Relaxed structures: P3121 AlPO4(0001) on R-3c Fe2O3(0001)

2 cells of AlPO4(0001) on 2 of Fe2O3(0001), with [2-1-10] along [1-210]; the film is strained by +2.1% and +2.1% in the plane and −1.4% along its normal. The learned potential PET-MAD placed the film on the substrate, for up to three pairs of terminations. DFT then relaxed up to 6 Å on each side of the interface, with the rest of the substrate held and the rest of the film rigid, and the same atoms of each slab alone.

The interface (12 Al, 40 Fe, 108 O and 12 P atoms), relaxed in r2SCAN+rVV10:
172
Lattice="4.9925 0 0 0 8.6473 0 0 0 57.6" pbc="T T F"
Fe 0 0.001 7.177
Fe 2.496 4.325 7.177
O 3.224 0.063 7.302
O 0.94 1.501 7.303
O 3.326 2.761 7.303
O 0.728 4.386 7.302
O 3.436 5.824 7.303
O 0.83 7.084 7.303
Fe 0 2.882 8.185
Fe 2.496 7.206 8.185
Fe 2.496 1.441 8.545
Fe 0 5.765 8.545
O 4.219 1.544 9.537
O 1.544 2.88 9.538
O 4.222 4.221 9.539
O 1.723 5.868 9.537
O 4.041 7.204 9.538
O 1.726 8.544 9.539
Fe 0 -0.001 10.404
Fe 2.496 4.323 10.404
Fe 4.992 2.882 10.947
Fe 2.495 7.206 10.947
O 3.458 0 11.784
O 0.767 1.329 11.784
O 3.263 2.995 11.784
O 0.962 4.324 11.784
O 3.263 5.652 11.784
O 0.767 7.319 11.784
Fe 2.496 1.441 12.619
Fe 0 5.765 12.619
Fe 0 0 13.231
Fe 2.496 4.324 13.231
O 1.729 0.113 14.067
O 4.03 1.441 14.067
O 1.729 2.77 14.067
O 4.225 4.436 14.067
O 1.534 5.765 14.067
O 4.225 7.093 14.067
Fe 0 2.882 14.902
Fe 2.496 7.206 14.902
Fe 2.496 1.441 15.514
Fe 0 5.765 15.514
O 0.767 1.554 16.35
O 3.458 2.882 16.35
O 0.767 4.211 16.35
O 3.263 5.878 16.35
O 0.962 7.206 16.35
O 3.263 8.535 16.35
Fe 0 0 17.185
Fe 2.496 4.324 17.185
Fe 0 2.882 17.797
Fe 2.496 7.206 17.797
O 1.534 0 18.633
O 4.225 1.329 18.633
O 1.729 2.995 18.633
O 4.03 4.324 18.633
O 1.729 5.652 18.633
O 4.225 7.319 18.633
Fe 2.496 1.441 19.468
Fe 0 5.765 19.468
Fe 0 0 20.08
Fe 2.496 4.324 20.08
O 3.263 0.113 20.916
O 0.962 1.441 20.916
O 3.263 2.77 20.916
O 0.767 4.436 20.916
O 3.458 5.765 20.916
O 0.767 7.093 20.916
Fe 0 2.882 21.751
Fe 2.496 7.206 21.751
Fe 2.496 1.441 22.363
Fe 0 5.765 22.363
O 4.225 1.554 23.199
O 1.534 2.882 23.199
O 4.225 4.211 23.199
O 1.729 5.878 23.199
O 4.03 7.206 23.199
O 1.729 8.535 23.199
Fe 0.005 0.008 24.023
Fe 2.49 4.318 24.013
Fe 2.502 7.195 24.608
Fe 0.006 2.912 24.669
O 3.475 0.002 25.411
O 3.295 5.664 25.437
O 0.781 1.377 25.499
O 3.244 2.971 25.486
O 0.989 4.335 25.503
O 0.801 7.349 25.454
Fe 2.53 1.349 26.297
Fe 0.013 5.855 26.336
Fe 2.612 4.304 26.833
Fe 0.013 0.093 26.932
O 4.266 4.506 27.649
O 1.712 0.162 27.698
O 3.946 1.431 27.742
O 1.603 5.728 27.73
O 4.234 7.183 27.663
O 1.958 3.136 28.348
Fe 2.525 7.267 28.286
Fe 0.619 4.397 28.841
Al 3.138 2.069 29.134
O 4.431 2.939 30.03
O 2.246 7.276 30.123
O 2.501 1.111 30.445
O 0.186 5.169 30.561
P 2.086 8.434 31.101
P 4.505 3.961 31.212
O 0.634 8.586 31.564
O 3.091 4.249 31.692
O 0.392 3.389 32.325
O 2.952 8.119 32.322
Al 4.588 8.152 32.893
Al 1.992 3.73 32.956
O 2.688 2.278 33.594
O 0.164 6.656 33.591
O 1.941 4.995 34.143
O 4.531 0.679 34.19
P 3.597 1.767 34.715
P 1.067 6.119 34.704
O 4.482 2.9 35.239
O 1.986 7.223 35.239
O 2.689 1.243 35.835
O 0.193 5.566 35.835
Al 4.548 4.096 36.506
Al 2.052 8.42 36.506
O 2.95 4.283 37.162
O 0.454 8.606 37.162
O 0.623 3.558 37.776
O 3.119 7.882 37.776
P 2.045 3.785 38.291
P 4.541 8.109 38.291
O 2.552 2.455 38.839
O 0.056 6.778 38.839
O 4.559 0.52 39.394
O 2.062 4.844 39.394
Al 3.576 1.78 40.079
Al 1.08 6.104 40.079
O 4.559 3.057 40.739
O 2.062 7.381 40.739
O 2.601 1.096 41.354
O 0.105 5.42 41.354
P 4.553 4.088 41.868
P 2.057 8.412 41.868
O 3.124 4.283 42.374
O 0.628 8.607 42.374
O 0.446 3.576 43.004
O 2.942 7.9 43.004
Al 2.048 3.783 43.654
Al 4.545 8.107 43.654
O 2.653 2.306 44.34
O 0.157 6.629 44.34
O 4.481 0.687 44.891
O 1.984 5.01 44.891
P 3.527 1.735 45.459
P 1.018 6.05 45.465
O 4.343 2.844 46.099
O 1.854 7.137 46.143
O 2.624 1.111 46.515
O 0.087 5.435 46.498
Al 4.484 4.039 47.347
Al 2.014 8.401 47.349
O 0.429 0.109 48.045
O 2.885 4.604 47.985
O 0.662 3.515 48.517
O 3.215 7.447 48.496
O 0.592 6.546 49.038
O 2.821 2.271 49.135
P 2.097 3.537 49.065
Al 2.259 5.996 49.099
P 4.752 7.875 49.13
O 2.16 4.604 50.204
O 4.505 8.387 50.465

The strained slab of P3121 AlPO4(0001) alone (12 Al, 48 O and 12 P atoms), relaxed in r2SCAN+rVV10:
72
Lattice="4.9925 0 0 0 8.6473 0 0 0 34.56" pbc="T T F"
O 2.054 8.133 6.891
O 4.668 3.244 7.164
O 0.322 5.582 8.245
P 2.273 8.634 8.232
O 3.099 1.321 8.348
Al 4.768 1.86 8.27
P 4.597 4.311 8.301
O 3.159 4.329 8.841
O 0.723 0.406 8.854
O 2.928 7.755 9.327
O 0.394 3.25 9.387
Al 1.99 3.826 10.018
Al 4.516 8.113 10.013
O 2.567 2.433 10.884
O 0.11 6.757 10.867
O 4.364 0.752 11.194
O 1.866 5.046 11.241
P 3.53 1.828 11.894
P 1.047 6.142 11.899
O 4.496 2.886 12.439
O 2 7.209 12.439
O 2.703 1.228 13.036
O 0.207 5.552 13.036
Al 4.562 4.082 13.706
Al 2.066 8.406 13.706
O 2.964 4.268 14.363
O 0.468 8.592 14.363
O 0.637 3.544 14.976
O 3.133 7.868 14.976
P 2.059 3.771 15.492
P 4.555 8.095 15.492
O 2.566 2.44 16.039
O 0.07 6.764 16.039
O 4.572 0.506 16.594
O 2.076 4.83 16.594
Al 3.59 1.766 17.279
Al 1.094 6.09 17.279
O 4.572 3.043 17.94
O 2.076 7.366 17.94
O 2.615 1.082 18.554
O 0.118 5.406 18.554
P 4.567 4.074 19.068
P 2.071 8.397 19.068
O 3.138 4.269 19.574
O 0.642 8.593 19.574
O 0.46 3.562 20.204
O 2.956 7.886 20.204
Al 2.062 3.769 20.854
Al 4.558 8.093 20.854
O 2.667 2.291 21.54
O 0.171 6.615 21.54
O 4.494 0.672 22.091
O 1.998 4.996 22.091
P 3.541 1.721 22.66
P 1.031 6.035 22.665
O 4.357 2.83 23.299
O 1.867 7.122 23.343
O 2.638 1.097 23.715
O 0.1 5.421 23.698
Al 4.497 4.025 24.547
Al 2.028 8.386 24.55
O 0.443 0.095 25.245
O 2.899 4.59 25.185
O 0.675 3.501 25.717
O 3.228 7.433 25.696
O 0.606 6.532 26.238
O 2.835 2.257 26.335
P 2.111 3.523 26.265
Al 2.272 5.982 26.299
P 4.766 7.861 26.33
O 2.174 4.589 27.404
O 4.519 8.373 27.665
